Relaxed point defects in V3SiC2 (P63/mmc)

Each is one defect in a periodic cell, named by the atoms that it adds and removes. Nearby atoms may have rearranged, and its site needn't be the most stable one. Unless it was free, the lattice is the bulk crystal's, which may come from another functional.

One interstitial C atom (C37Si18V54), relaxed in r2SCAN with the lattice free:
109
Lattice="4.3973 7.6164 0 4.3973 -7.6164 0 0 0 -16.9591" pbc="T T T"
C 2.938 -1.692 -15.759
C 5.859 -1.692 -15.759
C 4.398 0.837 -15.759
C 2.938 3.385 -15.754
C 5.859 3.385 -15.754
C 4.398 5.914 -15.754
C 4.398 -4.234 -15.75
C 1.467 0.843 -15.75
C 7.33 0.843 -15.75
V 4.398 -5.927 -14.717
V 2.922 -3.368 -14.689
V 5.874 -3.368 -14.689
V 1.479 -0.868 -14.689
V 7.318 -0.868 -14.689
V 2.955 1.688 -14.689
V 5.842 1.688 -14.689
V 4.398 -0.849 -14.646
V 4.398 4.228 -14.647
C 4.398 -5.927 -12.725
Si 4.398 -2.591 -12.725
Si 1.506 -2.519 -12.725
Si 7.291 -2.519 -12.725
Si 2.89 0.022 -12.725
Si 5.907 0.022 -12.725
Si 4.398 2.491 -12.725
Si 1.604 2.615 -12.725
Si 7.193 2.615 -12.725
Si 4.398 7.455 -12.725
V 2.922 -3.368 -10.761
V 5.874 -3.368 -10.761
V 1.479 -0.868 -10.761
V 7.318 -0.868 -10.761
V 4.398 -0.849 -10.804
V 2.955 1.688 -10.761
V 5.842 1.688 -10.761
V 4.398 4.228 -10.802
V 4.398 -5.927 -10.732
C 4.398 -4.234 -9.7
C 2.938 -1.692 -9.691
C 5.859 -1.692 -9.691
C 1.467 0.843 -9.7
C 4.398 0.837 -9.691
C 7.33 0.843 -9.7
C 2.938 3.385 -9.696
C 5.859 3.385 -9.696
C 4.398 5.914 -9.696
V 4.398 -2.534 -8.485
V 2.94 -0.007 -8.485
V 5.857 -0.007 -8.485
V 1.477 2.541 -8.462
V 4.398 2.541 -8.464
V 7.32 2.541 -8.462
V 2.937 5.072 -8.464
V 5.86 5.072 -8.464
V 4.398 7.602 -8.462
C 4.398 -5.927 -7.248
C 2.932 -3.388 -7.248
C 5.865 -3.388 -7.248
C 1.466 -0.85 -7.248
C 7.33 -0.85 -7.248
C 4.398 -0.849 -7.248
C 2.933 1.69 -7.248
C 5.864 1.69 -7.248
C 4.398 4.228 -7.244
V 4.398 -4.236 -6.173
V 2.931 -1.696 -6.17
V 5.866 -1.696 -6.17
V 1.466 0.844 -6.173
V 4.398 0.845 -6.17
V 7.331 0.844 -6.173
V 2.934 3.383 -6.157
V 5.863 3.383 -6.157
V 4.398 5.919 -6.157
Si 4.398 -7.608 -4.245
Si 2.942 -5.086 -4.245
Si 5.855 -5.086 -4.245
Si 1.476 -2.537 -4.245
Si 4.398 -2.54 -4.245
Si 7.321 -2.537 -4.245
Si 2.934 -0.004 -4.245
Si 5.863 -0.004 -4.245
Si 4.398 2.525 -4.245
V 4.398 -4.236 -2.317
V 2.931 -1.696 -2.321
V 5.866 -1.696 -2.321
V 1.466 0.844 -2.317
V 4.398 0.845 -2.321
V 7.331 0.844 -2.317
V 2.934 3.383 -2.334
V 5.863 3.383 -2.334
V 4.398 5.919 -2.334
C 4.398 -5.927 -1.242
C 2.932 -3.388 -1.243
C 5.865 -3.388 -1.243
C 1.466 -0.85 -1.243
C 7.33 -0.85 -1.243
C 4.398 -0.849 -1.243
C 2.933 1.69 -1.243
C 5.864 1.69 -1.243
C 4.398 4.228 -1.246
V 4.398 -2.534 -0.005
V 2.94 -0.007 -0.005
V 5.857 -0.007 -0.005
V 1.477 2.541 -0.028
V 4.398 2.541 -0.026
V 7.32 2.541 -0.028
V 2.937 5.072 -0.026
V 5.86 5.072 -0.026
V 4.398 7.602 -0.028
